Relaxed point defects in Si19Te8 (R3c)

Each is one defect in a periodic cell, named by the atoms that it adds and removes. Nearby atoms may have rearranged, and its site needn't be the most stable one. Unless it was free, the lattice is the bulk crystal's, which may come from another functional.

One Si vacancy (Si37Te16, charge +2), loosely relaxed in r2SCAN:
53
Lattice="-7.4274 4.2882 6.1393 -7.4274 -4.2882 -6.1393 0 -8.5764 6.1393" pbc="T T T"
Te -7.432 -4.314 -3.525
Si -10.654 -3.507 -2.351
Si -5.19 -1.968 -2.309
Si -6.595 -7.462 -2.114
Si -9.244 -2.057 -1.114
Si -5.05 -3.957 -0.961
Si -8.39 -6.476 -0.909
Si -12.866 -1.352 -0.473
Si -2.074 -1.096 -0.395
Si -6.688 -10.716 -0.013
Te -7.505 -4.211 -0.048
Te -5.712 -7.462 1.037
Si -9.3 -7.459 1.061
Si -3.805 -4.358 1.055
Si -9.314 -1.192 1.122
Te -5.822 -1.088 1.104
Si -8.175 -9.53 1.431
Te -11.245 -4.32 1.368
Si -2.472 -2.431 1.548
Si -11.627 -0.932 1.497
Si -5.32 -5.401 2.541
Si -7.72 -2.038 2.701
Si -8.983 -6.032 2.951
Si -7.34 -4.342 3.1
Si -7.474 -10.016 3.598
Si -12.544 -1.38 3.595
Si -2.592 -1.467 3.701
Si -10.867 -4.949 3.826
Si -5.541 1.126 4.13
Te -1.981 -5.653 4.189
Si -13.145 -5.39 4.209
Te -9.218 1.074 4.18
Si -3.7 -8.713 4.264
Te -11.115 -8.631 4.287
Te -7.353 -7.521 4.461
Si -4.501 -6.461 4.516
Te -10.21 -2.562 4.466
Si -7.003 -0.694 4.548
Te -4.72 -2.648 4.556
Te -7.483 -4.386 5.719
Si -7.373 4.196 6.103
Si -5.063 -5.574 6.633
Si -7.509 -1.427 6.714
Si -9.785 -1.947 6.935
Si -7.767 -7.977 6.954
Si -4.231 -3.416 6.969
Te -2.797 -7.013 7.521
Te -11.836 -6.804 7.508
Te -7.454 1.037 7.654
Si -5.844 -2.174 8.193
Si -6.463 -6.522 8.256
Si -9.706 -3.412 8.797
Te -7.335 -4.27 9.211

One Si vacancy (Si37Te16, charge +4), relaxed in r2SCAN:
53
Lattice="-7.4274 4.2882 6.1393 -7.4274 -4.2882 -6.1393 0 -8.5764 6.1393" pbc="T T T"
Te -7.408 -4.521 -3.604
Si -10.603 -3.572 -2.306
Si -5.153 -1.936 -2.136
Si -6.418 -7.442 -1.706
Si -1.603 -0.922 -1.289
Si -9.229 -1.972 -1.14
Si -5.013 -3.997 -0.932
Si -8.254 -6.416 -0.62
Si -7.199 -10.57 -0.453
Si -12.774 -1.289 -0.518
Te -7.414 -4.088 0.048
Si -14.724 -0.056 -0.02
Te -5.373 -7.395 0.956
Si -4.156 -5.057 1.007
Te -11.095 -4.295 1.142
Si -9.179 -1.082 1.081
Si -9.282 -7.439 1.221
Te -5.366 -1.13 1.175
Si -8.22 -9.562 1.492
Si -11.524 -1.092 1.505
Te -1.079 -3.35 2.405
Si -7.436 -1.817 2.517
Si -9.347 -5.577 2.695
Si -7.421 -4.139 2.943
Si -5.167 -4.801 3.102
Si -12.427 -1.471 3.632
Si -7.404 -9.9 3.674
Si -2.299 -1.531 3.825
Si -3.665 -8.607 4.047
Si -5.508 1.141 4.141
Te -11.076 -8.601 4.189
Te -1.845 -5.568 4.157
Si -13.046 -5.381 4.165
Te -9.33 0.897 4.334
Te -7.401 -7.441 4.512
Te -10.186 -2.694 4.459
Te -4.525 -2.678 4.538
Si -7.13 -0.524 4.499
Si -4.911 -6.628 4.635
Si -10.726 -5.291 4.598
Te -7.382 -4.231 5.665
Si -7.345 -1.767 6.47
Si -10.003 -5.879 6.722
Si -4.86 -5.723 6.827
Si -9.633 -2.007 6.932
Si -8.281 -7.474 6.987
Si -4.161 -3.486 7.013
Te -2.748 -7.076 7.552
Te -12.133 -7.044 7.621
Si -10.203 -3.981 8.024
Si -5.511 -1.755 7.985
Si -6.476 -6.593 8.273
Te -7.549 -4.329 9.053

One Si vacancy (Si37Te16, charge -2), loosely relaxed in r2SCAN:
53
Lattice="-7.4274 4.2882 6.1393 -7.4274 -4.2882 -6.1393 0 -8.5764 6.1393" pbc="T T T"
Te -7.41 -4.293 -3.561
Si -6.53 -7.491 -2.287
Si -10.633 -3.428 -2.311
Si -5.084 -1.958 -2.207
Si -8.469 -6.784 -1.083
Si -8.928 -2.301 -1.106
Si -4.991 -4 -0.961
Si -7.332 -10.486 -0.486
Si -12.873 -1.202 -0.481
Si -2.078 -1.099 -0.434
Te -7.427 -4.343 -0.125
Te -5.664 -7.537 1.104
Si -9.302 -7.381 1.091
Si -3.831 -4.4 1.109
Si -9.442 -1.823 1.148
Te -10.768 -4.061 1.218
Te -5.529 -1.074 1.174
Si -7.861 -9.237 1.481
Si -3.068 -2.175 1.484
Si -11.581 -0.902 1.524
Si -5.357 -5.437 2.637
Si -7.512 -1.967 2.65
Si -9.298 -5.619 2.72
Si -7.37 -4.308 3.101
Si -2.581 -1.406 3.647
Si -7.312 -9.857 3.664
Si -12.368 -1.485 3.65
Si -5.539 1.288 4.09
Si -3.598 -8.656 4.161
Te -11.156 -8.441 4.245
Si -13.051 -5.4 4.169
Te -9.204 1.043 4.238
Te -1.893 -5.271 4.296
Si -4.904 -6.694 4.617
Te -10.209 -2.715 4.555
Te -4.703 -2.61 4.589
Si -6.986 -0.585 4.57
Te -7.402 -7.537 4.702
Si -10.709 -5.514 4.699
Te -7.378 -4.29 5.683
Si -0.005 -8.544 6.122
Si -9.549 -5.945 6.767
Si -4.915 -5.725 6.797
Si -7.475 -1.322 6.761
Si -4.226 -3.474 6.985
Si -9.731 -1.936 7.013
Te -11.964 -6.918 7.592
Te -2.715 -6.91 7.588
Te -7.466 1.113 7.609
Si -6.663 -6.642 8.153
Si -9.938 -4.044 8.158
Si -5.944 -2.335 8.25
Te -7.444 -4.263 9.158

One Si vacancy (Si37Te16, charge -4), relaxed in r2SCAN:
53
Lattice="-7.4274 4.2882 6.1393 -7.4274 -4.2882 -6.1393 0 -8.5764 6.1393" pbc="T T T"
Te -7.499 -4.267 -3.587
Si -6.541 -7.499 -2.269
Si -10.629 -3.416 -2.254
Si -5.167 -1.985 -2.19
Si -9.261 -1.802 -1.116
Si -8.408 -6.639 -1.037
Si -5.08 -4.025 -0.923
Si -7.316 -10.498 -0.524
Si -2.16 -1.015 -0.508
Si -12.927 -1.34 -0.36
Te -7.514 -4.272 -0.12
Te -5.652 -7.551 1.049
Si -9.311 -7.365 1.069
Si -3.778 -4.45 1.063
Te -5.537 -1.083 1.127
Te -11.149 -4.321 1.214
Si -9.199 -0.909 1.171
Si -7.808 -9.18 1.422
Si -3.086 -2.182 1.427
Si -11.563 -0.975 1.572
Si -5.387 -5.427 2.571
Si -7.544 -1.966 2.602
Si -9.44 -5.633 2.758
Si -7.452 -4.331 2.987
Si -7.405 -9.871 3.629
Si -2.447 -1.334 3.558
Si -12.343 -1.523 3.703
Si -3.606 -8.743 3.948
Si -12.966 -5.364 4.218
Te -1.904 -5.395 4.225
Te -9.181 1.034 4.224
Si -5.526 1.185 4.16
Te -11.15 -8.584 4.313
Si -4.886 -6.765 4.507
Te -4.623 -2.664 4.518
Te -7.407 -7.484 4.601
Te -10.183 -2.708 4.569
Si -6.699 -0.858 4.563
Si -10.623 -5.345 4.994
Te -7.385 -4.268 5.633
Si -4.95 -5.734 6.677
Si -7.444 -1.38 6.734
Si -4.204 -3.506 6.92
Si -9.693 -2.088 7.135
Te -12.023 -6.96 7.628
Te -2.778 -6.928 7.594
Te -7.486 1.101 7.597
Si -9.93 -4.682 7.702
Si -8.766 -7.053 7.773
Si -5.608 -1.974 8.113
Si -6.489 -6.482 8.314
Te -7.39 -4.187 9.129
Si -7.454 -4.276 12.164

One Si vacancy (Si37Te16, charge +1, atomic moments summing to 0.4 μB), relaxed in r2SCAN:
53
Lattice="-7.4274 4.2882 6.1393 -7.4274 -4.2882 -6.1393 0 -8.5764 6.1393" pbc="T T T"
Te -7.432 -4.313 -3.524
Si -10.65 -3.511 -2.344
Si -5.21 -1.952 -2.248
Si -6.59 -7.463 -2.126
Si -9.278 -2.009 -1.122
Si -8.376 -6.478 -0.907
Si -5.064 -3.961 -0.95
Si -12.865 -1.352 -0.468
Si -2.082 -1.089 -0.389
Si -6.689 -10.714 -0.016
Te -7.509 -4.209 -0.049
Te -5.714 -7.452 1.038
Si -3.808 -4.343 1.049
Si -9.295 -7.454 1.059
Si -9.309 -1.181 1.124
Te -5.774 -1.105 1.067
Si -8.175 -9.528 1.432
Te -11.25 -4.305 1.359
Si -2.493 -2.424 1.547
Si -11.62 -0.927 1.506
Si -5.317 -5.39 2.547
Si -7.691 -2.024 2.681
Si -8.983 -6.011 2.94
Si -7.339 -4.329 3.105
Si -7.489 -9.997 3.608
Si -12.526 -1.388 3.608
Si -2.582 -1.471 3.704
Si -10.868 -4.925 3.808
Te -1.966 -5.744 4.124
Si -5.538 1.124 4.128
Si -13.144 -5.392 4.2
Te -9.213 1.082 4.17
Si -3.735 -8.724 4.311
Te -11.122 -8.63 4.281
Te -7.383 -7.503 4.473
Si -4.483 -6.465 4.514
Te -10.201 -2.545 4.476
Si -7.048 -0.659 4.537
Te -4.709 -2.656 4.554
Te -7.474 -4.374 5.722
Si -7.372 4.195 6.107
Si -5.034 -5.581 6.636
Si -7.527 -1.443 6.705
Si -7.736 -7.991 6.973
Si -4.223 -3.418 6.969
Si -9.81 -1.942 6.964
Te -2.79 -7.012 7.524
Te -11.862 -6.801 7.538
Te -7.461 1.029 7.656
Si -5.854 -2.19 8.189
Si -6.446 -6.499 8.266
Si -9.743 -3.564 8.71
Te -7.281 -4.271 9.232

One Si vacancy (Si37Te16, charge +3, atomic moments summing to 0.6 μB), loosely relaxed in r2SCAN:
53
Lattice="-7.4274 4.2882 6.1393 -7.4274 -4.2882 -6.1393 0 -8.5764 6.1393" pbc="T T T"
Te -7.355 -4.313 -3.543
Si -10.595 -3.579 -2.291
Si -6.626 -7.466 -2.133
Si -5.149 -1.928 -1.994
Si -1.565 -0.932 -1.236
Si -9.256 -1.94 -1.144
Si -5.037 -4.054 -0.912
Si -8.244 -6.523 -0.683
Si -7.264 -10.575 -0.479
Si -12.763 -1.293 -0.477
Te -7.435 -4.178 0.04
Si -14.687 -0.028 0.026
Te -5.365 -7.416 1.015
Si -4.166 -5.09 1.021
Te -11.096 -4.314 1.145
Te -5.371 -1.167 1.147
Si -9.174 -1.071 1.086
Si -9.261 -7.465 1.212
Si -8.193 -9.579 1.508
Si -11.51 -1.013 1.533
Te -1.063 -3.003 2.045
Si -7.441 -1.845 2.507
Si -9.361 -5.597 2.701
Si -7.428 -4.177 2.929
Si -5.177 -4.862 3.098
Si -12.419 -1.51 3.634
Si -7.392 -9.937 3.688
Si -2.323 -1.552 3.812
Si -3.632 -8.628 4.112
Si -13.095 -5.367 4.141
Te -11.077 -8.611 4.203
Si -5.504 1.14 4.157
Te -1.894 -5.579 4.271
Te -9.305 0.895 4.29
Te -7.36 -7.449 4.527
Te -10.192 -2.693 4.493
Te -4.534 -2.706 4.513
Si -7.12 -0.542 4.492
Si -10.757 -5.262 4.6
Si -4.813 -6.628 4.671
Te -7.386 -4.236 5.667
Si -7.338 -1.781 6.473
Si -9.995 -5.856 6.724
Si -4.838 -5.735 6.855
Si -8.27 -7.459 6.978
Si -4.14 -3.499 6.984
Si -9.612 -1.989 7.019
Te -2.74 -7.095 7.571
Te -12.104 -7.008 7.679
Si -5.496 -1.791 7.978
Si -10.253 -3.974 8.058
Si -6.484 -6.563 8.295
Te -7.544 -4.318 9.089

One Si vacancy (Si37Te16, charge -1, atomic moments summing to 0.5 μB), loosely relaxed in r2SCAN:
53
Lattice="-7.4274 4.2882 6.1393 -7.4274 -4.2882 -6.1393 0 -8.5764 6.1393" pbc="T T T"
Te -7.413 -4.288 -3.541
Si -6.527 -7.497 -2.278
Si -10.657 -3.435 -2.318
Si -5.076 -1.975 -2.206
Si -8.48 -6.802 -1.09
Si -8.94 -2.323 -1.112
Si -5.012 -4.014 -0.947
Si -7.328 -10.491 -0.481
Si -12.89 -1.198 -0.465
Si -2.075 -1.092 -0.426
Te -7.44 -4.354 -0.114
Si -7.439 -12.825 0.018
Te -5.665 -7.544 1.085
Si -9.311 -7.402 1.078
Si -3.837 -4.394 1.11
Si -9.456 -1.85 1.143
Te -5.564 -1.067 1.15
Te -10.782 -4.084 1.223
Si -7.857 -9.241 1.479
Si -3.086 -2.163 1.481
Si -11.584 -0.928 1.531
Si -5.361 -5.451 2.62
Si -7.532 -1.983 2.646
Si -9.287 -5.652 2.704
Si -7.375 -4.326 3.063
Si -2.589 -1.407 3.645
Si -7.312 -9.898 3.651
Si -12.361 -1.496 3.664
Si -5.567 1.28 4.107
Si -3.603 -8.662 4.171
Te -11.167 -8.451 4.243
Si -13.033 -5.403 4.186
Te -9.17 1.05 4.237
Te -1.888 -5.266 4.301
Si -4.946 -6.714 4.596
Te -10.202 -2.734 4.567
Te -4.707 -2.621 4.575
Si -6.985 -0.607 4.572
Te -7.419 -7.557 4.655
Si -10.678 -5.569 4.676
Te -7.37 -4.272 5.665
Si -9.433 -5.814 6.754
Si -4.954 -5.717 6.756
Si -7.467 -1.288 6.775
Si -4.236 -3.474 6.969
Si -9.722 -1.911 7.006
Te -11.854 -6.944 7.618
Te -2.757 -6.923 7.578
Te -7.467 1.133 7.614
Si -6.694 -6.539 8.192
Si -9.88 -3.977 8.215
Si -5.921 -2.305 8.246
Te -7.435 -4.199 9.197

One Te vacancy (Si38Te15, charge +2), relaxed in r2SCAN:
53
Lattice="-7.4274 4.2882 6.1393 -7.4274 -4.2882 -6.1393 0 -8.5764 6.1393" pbc="T T T"
Si -10.606 -3.516 -2.218
Si -5.17 -1.95 -2.182
Si -6.543 -7.416 -2.145
Si -8.423 -6.592 -0.952
Si -4.926 -3.986 -0.964
Si -8.971 -2.278 -0.994
Si -7.385 -10.529 -0.503
Si -12.855 -1.223 -0.503
Si -2.091 -1.129 -0.441
Te -7.424 -4.282 -0.123
Te -5.672 -7.528 1.12
Si -9.311 -7.411 1.113
Si -3.824 -4.374 1.141
Si -9.216 -1.13 1.105
Te -11.173 -4.295 1.217
Te -5.536 -1.018 1.261
Si -7.98 -9.35 1.509
Si -11.575 -1.057 1.531
Si -2.587 -2.359 1.563
Si -5.381 -5.402 2.628
Si -7.555 -1.919 2.642
Si -9.411 -5.577 2.659
Si -7.443 -4.274 3.075
Si -7.396 -9.801 3.748
Si -12.215 -1.564 3.751
Si -2.691 -1.523 3.772
Si -3.638 -8.709 4.189
Te -11.141 -8.474 4.243
Si -13.126 -5.348 4.19
Te -1.963 -5.346 4.216
Te -9.272 1.007 4.192
Si -5.516 1.172 4.177
Te -7.358 -7.417 4.576
Si -4.465 -6.508 4.566
Si -10.808 -5.58 4.614
Te -10.16 -2.789 4.611
Te -4.752 -2.736 4.592
Si -7.098 -0.577 4.578
Te -7.427 -4.261 5.694
Si -9.967 -5.82 6.781
Si -4.783 -5.775 6.783
Si -7.482 -1.337 6.757
Si -8.332 -7.511 6.965
Si -4.208 -3.495 7.004
Si -9.742 -1.945 7.095
Te -12.19 -7.043 7.644
Te -2.623 -7.053 7.661
Te -7.458 1.211 7.679
Si -6.33 -6.924 8.129
Si -5.62 -1.906 8.085
Si -9.886 -4.02 8.293
Te -7.388 -4.331 8.991
Si -7.453 -4.31 11.563

One Te vacancy (Si38Te15, charge -2), loosely relaxed in r2SCAN:
53
Lattice="-7.4274 4.2882 6.1393 -7.4274 -4.2882 -6.1393 0 -8.5764 6.1393" pbc="T T T"
Te -7.441 -4.269 -3.503
Si -10.668 -3.581 -2.298
Si -6.626 -7.492 -2.232
Si -5.34 -1.984 -1.53
Si -9.421 -1.836 -1.251
Si -8.098 -6.235 -0.847
Si -5.61 -4.205 -0.68
Si -7.29 -10.554 -0.462
Si -12.909 -1.353 -0.406
Si -2.039 -1.149 -0.449
Si -9.188 -7.361 1
Si -3.876 -4.447 1.038
Te -5.57 -7.551 1.131
Si -9.241 -1.117 1.058
Te -5.499 -1.141 1.105
Te -11.077 -4.311 1.162
Si -7.677 -9.145 1.472
Si -2.632 -2.423 1.515
Si -11.581 -0.976 1.584
Si -7.53 -1.991 2.489
Si -9.324 -5.644 2.655
Si -5.276 -5.365 2.71
Si -7.391 -4.307 3.092
Si -7.439 -9.937 3.699
Si -12.464 -1.462 3.724
Si -2.418 -1.505 3.738
Si -13.093 -5.388 4.111
Te -9.214 0.998 4.124
Si -5.569 1.143 4.096
Si -3.671 -8.777 4.209
Te -11.192 -8.608 4.224
Te -1.895 -5.437 4.209
Si -7.129 -0.602 4.439
Te -7.403 -7.458 4.54
Te -4.59 -2.721 4.528
Si -4.313 -6.525 4.582
Si -10.752 -5.309 4.581
Te -10.254 -2.705 4.559
Te -7.382 -4.228 5.66
Si -7.413 4.259 6.131
Si -7.437 -1.503 6.606
Si -10.044 -5.866 6.751
Si -4.814 -5.743 6.757
Si -8.331 -7.476 6.947
Si -4.098 -3.504 6.909
Si -9.731 -1.986 7.083
Te -2.735 -7.036 7.615
Te -7.488 1.021 7.587
Te -12.139 -6.996 7.723
Si -5.517 -1.899 7.972
Si -6.509 -6.539 8.206
Si -9.935 -4.075 8.277
Te -7.433 -4.261 9.081

One Te vacancy (Si38Te15, charge -4), loosely relaxed in r2SCAN:
53
Lattice="-7.4274 4.2882 6.1393 -7.4274 -4.2882 -6.1393 0 -8.5764 6.1393" pbc="T T T"
Te -7.449 -4.289 -3.532
Si -10.535 -3.388 -2.202
Si -6.672 -7.427 -2.149
Si -5.173 -2.046 -2.04
Si -8.686 -2.666 -0.861
Si -8.147 -6.017 -0.81
Si -5.552 -4.123 -0.766
Si -12.853 -1.212 -0.47
Si -2.039 -1.183 -0.485
Si -7.38 -10.536 -0.431
Si -9.266 -7.271 0.991
Si -3.897 -4.395 1.003
Si -9.157 -1.19 1.007
Te -5.638 -7.573 1.148
Te -11.107 -4.166 1.198
Te -5.475 -1.097 1.183
Si -8.021 -9.284 1.537
Si -2.699 -2.366 1.519
Si -11.493 -1.185 1.534
Si -9.416 -5.537 2.611
Si -5.336 -5.42 2.592
Si -7.503 -1.953 2.574
Si -7.412 -4.307 3.082
Si -12.412 -1.473 3.722
Si -2.454 -1.367 3.708
Si -7.414 -9.94 3.76
Te -9.073 1.055 4.134
Si -5.474 1.211 4.126
Si -3.632 -8.754 4.168
Te -11.282 -8.388 4.164
Si -13.189 -5.355 4.162
Te -1.955 -5.444 4.188
Te -7.374 -7.487 4.537
Si -4.406 -6.517 4.539
Te -10.25 -2.748 4.519
Te -4.641 -2.596 4.549
Si -6.809 -0.746 4.545
Si -10.844 -5.556 4.562
Te -7.412 -4.285 5.634
Si -7.44 4.262 6.14
Si -9.975 -5.856 6.732
Si -4.851 -5.65 6.703
Si -7.512 -1.371 6.709
Si -8.291 -7.519 6.932
Si -4.209 -3.38 6.976
Si -9.788 -1.947 6.969
Te -2.734 -6.883 7.634
Te -7.503 1.075 7.638
Te -12.093 -7.031 7.678
Si -6.423 -6.64 8.167
Si -9.965 -4.01 8.204
Si -5.934 -2.269 8.217
Te -7.46 -4.322 9.077

One Te vacancy (Si38Te15, charge -1, atomic moments summing to 0.4 μB), relaxed in r2SCAN:
53
Lattice="-7.4274 4.2882 6.1393 -7.4274 -4.2882 -6.1393 0 -8.5764 6.1393" pbc="T T T"
Te -7.439 -4.269 -3.505
Si -6.591 -7.477 -2.25
Si -10.679 -3.558 -2.3
Si -5.366 -1.965 -1.534
Si -9.429 -1.821 -1.253
Si -8.106 -6.249 -0.864
Si -5.494 -4.233 -0.747
Si -7.297 -10.558 -0.47
Si -12.914 -1.352 -0.415
Si -2.037 -1.161 -0.44
Si -9.182 -7.345 1.015
Te -5.565 -7.558 1.137
Si -3.874 -4.455 1.066
Si -9.23 -1.112 1.054
Te -5.493 -1.143 1.114
Te -11.077 -4.304 1.158
Si -7.677 -9.144 1.459
Si -2.65 -2.412 1.524
Si -11.566 -0.977 1.551
Si -7.531 -1.99 2.498
Si -9.334 -5.624 2.662
Si -5.299 -5.38 2.71
Si -7.398 -4.302 3.108
Si -7.457 -9.934 3.684
Si -12.411 -1.489 3.683
Si -2.429 -1.473 3.736
Si -13.099 -5.385 4.114
Te -9.241 0.984 4.131
Si -5.579 1.145 4.098
Si -3.671 -8.793 4.233
Te -11.201 -8.61 4.228
Te -1.904 -5.465 4.193
Si -7.14 -0.596 4.445
Te -7.394 -7.455 4.54
Te -4.588 -2.724 4.53
Si -4.348 -6.532 4.596
Si -10.755 -5.3 4.589
Te -10.235 -2.711 4.569
Te -7.378 -4.221 5.672
Si -7.417 4.257 6.129
Si -7.437 -1.506 6.612
Si -10.05 -5.882 6.751
Si -4.811 -5.736 6.772
Si -8.322 -7.475 6.943
Si -4.093 -3.496 6.909
Si -9.727 -2 7.103
Te -2.732 -7.024 7.614
Te -7.503 1.023 7.597
Te -12.149 -7.002 7.718
Si -5.508 -1.882 7.966
Si -6.514 -6.529 8.214
Si -9.937 -4.101 8.281
Te -7.445 -4.265 9.097

One Te vacancy (Si38Te15, charge -3, atomic moments summing to 0.4 μB), loosely relaxed in r2SCAN:
53
Lattice="-7.4274 4.2882 6.1393 -7.4274 -4.2882 -6.1393 0 -8.5764 6.1393" pbc="T T T"
Te -7.446 -4.296 -3.531
Si -6.663 -7.48 -2.203
Si -10.513 -3.409 -2.169
Si -5.152 -2.014 -2.099
Si -8.697 -2.485 -0.904
Si -8.136 -6.193 -0.819
Si -5.566 -4.066 -0.824
Si -12.849 -1.207 -0.468
Si -2.038 -1.179 -0.477
Si -7.38 -10.545 -0.436
Si -9.28 -7.302 1.014
Si -3.945 -4.379 1.014
Si -9.134 -1.157 1.056
Te -5.643 -7.569 1.154
Te -11.064 -4.149 1.159
Te -5.461 -1.089 1.195
Si -8.017 -9.287 1.519
Si -2.727 -2.348 1.528
Si -11.488 -1.206 1.532
Si -9.415 -5.532 2.603
Si -5.354 -5.427 2.61
Si -7.474 -1.952 2.588
Si -7.419 -4.304 3.097
Si -7.37 -9.877 3.718
Si -12.452 -1.487 3.703
Si -2.437 -1.389 3.738
Si -5.466 1.211 4.148
Si -3.616 -8.74 4.171
Te -11.254 -8.403 4.18
Te -1.959 -5.458 4.201
Si -13.183 -5.39 4.153
Te -9.094 1.041 4.152
Te -7.371 -7.461 4.546
Si -4.394 -6.51 4.549
Te -10.277 -2.739 4.521
Si -10.844 -5.576 4.555
Te -4.64 -2.603 4.564
Si -6.812 -0.739 4.557
Te -7.42 -4.268 5.646
Si -7.437 4.259 6.146
Si -9.975 -5.847 6.728
Si -4.839 -5.663 6.721
Si -7.534 -1.385 6.706
Si -8.282 -7.496 6.944
Si -4.216 -3.395 6.984
Si -9.82 -1.94 6.956
Te -7.525 1.063 7.619
Te -12.09 -7.037 7.656
Te -2.722 -6.906 7.65
Si -6.416 -6.636 8.187
Si -9.979 -4.002 8.197
Si -5.956 -2.288 8.21
Te -7.463 -4.325 9.083

One interstitial Si atom (Si39Te16, charge +2), relaxed in r2SCAN:
55
Lattice="-7.4274 4.2882 6.1393 -7.4274 -4.2882 -6.1393 0 -8.5764 6.1393" pbc="T T T"
Te -7.397 -4.31 -3.539
Si -6.48 -7.538 -2.196
Si -10.585 -3.538 -2.146
Si -5.147 -1.884 -2.013
Si -8.49 -7.042 -1.047
Si -7.157 -10.715 -0.918
Si -5.009 -3.996 -0.916
Si -8.928 -2.443 -0.783
Si -12.787 -1.233 -0.514
Si -1.981 -1.108 -0.486
Te -7.407 -4.422 -0.022
Si -14.769 -0.045 -0.015
Si -6.545 -9.589 0.948
Te -5.457 -7.369 0.913
Si -3.769 -4.361 1.102
Te -11.111 -4.205 1.1
Si -9.202 -1.085 1.135
Si -9.356 -7.368 1.169
Te -5.486 -1.012 1.181
Si -2.518 -2.381 1.466
Si -11.483 -1.578 1.474
Si -8.547 -9.397 2.084
Si -9.373 -5.452 2.607
Si -7.503 -1.847 2.591
Si -5.163 -4.873 2.979
Si -7.416 -4.173 3.01
Si -12.412 -1.473 3.636
Si -2.439 -1.498 3.643
Si -12.972 -5.442 3.88
Si -7.425 -9.897 4.015
Te -9.232 1.064 4.116
Si -3.577 -8.643 4.186
Te -11.168 -8.458 4.206
Si -5.503 1.186 4.162
Te -1.872 -5.314 4.379
Si -10.736 -5.342 4.548
Te -10.204 -2.687 4.516
Te -4.655 -2.702 4.486
Si -7.114 -0.523 4.526
Te -7.398 -7.388 4.566
Si -4.842 -6.649 4.59
Te -7.433 -4.26 5.643
Si -9.951 -5.713 6.726
Si -7.505 -1.379 6.667
Si -4.838 -5.768 6.752
Si -4.215 -3.527 6.898
Si -8.35 -7.432 7.002
Si -9.744 -1.948 6.983
Te -7.429 1.053 7.617
Te -2.723 -7.04 7.663
Te -12.071 -6.946 7.769
Si -5.892 -2.349 8.041
Si -6.395 -6.73 8.184
Si -9.853 -3.949 8.251
Te -7.375 -4.327 9.064

One interstitial Si atom (Si39Te16, charge +4), relaxed in r2SCAN:
55
Lattice="-7.4274 4.2882 6.1393 -7.4274 -4.2882 -6.1393 0 -8.5764 6.1393" pbc="T T T"
Te -7.391 -4.281 -3.478
Si -6.573 -7.448 -2.2
Si -10.597 -3.493 -2.188
Si -5.136 -1.887 -2.15
Si -4.94 -3.97 -0.965
Si -8.401 -6.643 -0.929
Si -8.906 -2.345 -0.918
Si -12.789 -1.233 -0.515
Si -2.043 -1.138 -0.457
Te -7.382 -4.315 -0.002
Si -14.81 -0.178 0.132
Si -6.272 -9.714 0.519
Te -5.479 -7.447 1.069
Si -3.796 -4.335 1.126
Si -9.203 -1.1 1.091
Si -9.314 -7.367 1.155
Te -11.13 -4.261 1.151
Te -5.519 -1.028 1.219
Si -2.494 -2.395 1.517
Si -11.47 -1.639 1.459
Si -8.318 -9.467 1.709
Si -7.576 -1.843 2.646
Si -9.359 -5.494 2.662
Si -5.16 -4.769 3.054
Si -7.436 -4.159 3.099
Si -12.367 -1.495 3.642
Si -2.492 -1.453 3.674
Si -7.389 -9.864 3.81
Si -13.05 -5.326 4.109
Te -9.272 1.045 4.149
Si -3.605 -8.636 4.2
Te -11.192 -8.397 4.211
Si -5.519 1.192 4.165
Te -1.96 -5.27 4.338
Te -7.394 -7.394 4.55
Si -4.819 -6.604 4.583
Si -10.737 -5.423 4.599
Te -10.221 -2.715 4.564
Te -4.657 -2.657 4.594
Si -7.143 -0.509 4.571
Si -0.095 -6.816 4.931
Te -7.425 -4.245 5.732
Si -7.517 -1.398 6.705
Si -4.862 -5.761 6.765
Si -9.873 -5.683 6.758
Si -8.345 -7.459 6.989
Si -4.207 -3.521 7.034
Si -9.771 -1.914 7.022
Te -2.713 -7.027 7.625
Te -7.425 1.066 7.631
Te -11.99 -7.022 7.687
Si -6.233 -7.147 8.056
Si -5.882 -2.252 8.151
Si -9.919 -3.904 8.278
Te -7.4 -4.221 9.088

One interstitial Si atom (Si39Te16, charge -2), loosely relaxed in r2SCAN:
55
Lattice="-7.4274 4.2882 6.1393 -7.4274 -4.2882 -6.1393 0 -8.5764 6.1393" pbc="T T T"
Te -7.459 -4.274 -3.505
Si -6.499 -7.466 -2.249
Si -10.602 -3.456 -2.194
Si -5.132 -1.923 -2.202
Si -4.876 -3.953 -0.984
Si -8.956 -2.259 -0.933
Si -8.219 -6.566 -0.755
Si -7.444 -10.458 -0.407
Si -12.949 -1.244 -0.384
Si -2.159 -1.059 -0.395
Te -7.402 -4.187 -0.03
Te -4.79 -7.976 0.425
Si -9.477 -7.376 1.088
Si -9.188 -1.088 1.146
Si -3.896 -4.375 1.158
Te -11.098 -4.122 1.202
Te -5.551 -1.079 1.229
Si -6.785 -7.05 1.436
Si -11.516 -1.055 1.526
Si -7.998 -9.163 1.581
Si -3.151 -2.106 1.553
Si -9.497 -5.527 2.593
Si -5.568 -5.41 2.599
Si -7.849 -1.956 2.908
Si -7.527 -4.267 3.16
Si -7.402 -9.966 3.694
Si -12.282 -1.488 3.679
Si -2.416 -1.386 3.71
Si -3.634 -8.646 4.141
Te -11.197 -8.562 4.2
Si -13.132 -5.407 4.245
Te -2.01 -5.414 4.236
Si -5.518 1.194 4.207
Te -9.259 1.105 4.318
Si -4.718 -6.576 4.542
Si -10.836 -5.977 4.53
Te -10.036 -2.555 4.463
Te -7.354 -7.52 4.567
Te -4.674 -2.617 4.588
Si -6.687 -0.841 4.664
Te -7.497 -4.325 5.74
Si -0.071 -8.535 6.149
Si -9.769 -5.791 6.655
Si -4.904 -5.718 6.745
Si -7.459 -1.245 6.841
Si -8.235 -7.524 7.019
Si -4.376 -3.44 7.019
Si -9.714 -1.86 7.017
Te -12.047 -7.014 7.619
Te -2.801 -6.973 7.628
Te -7.464 1.167 7.66
Si -10.005 -3.963 8.139
Si -6.435 -6.623 8.27
Si -6.01 -2.32 8.309
Te -7.465 -4.326 9.187
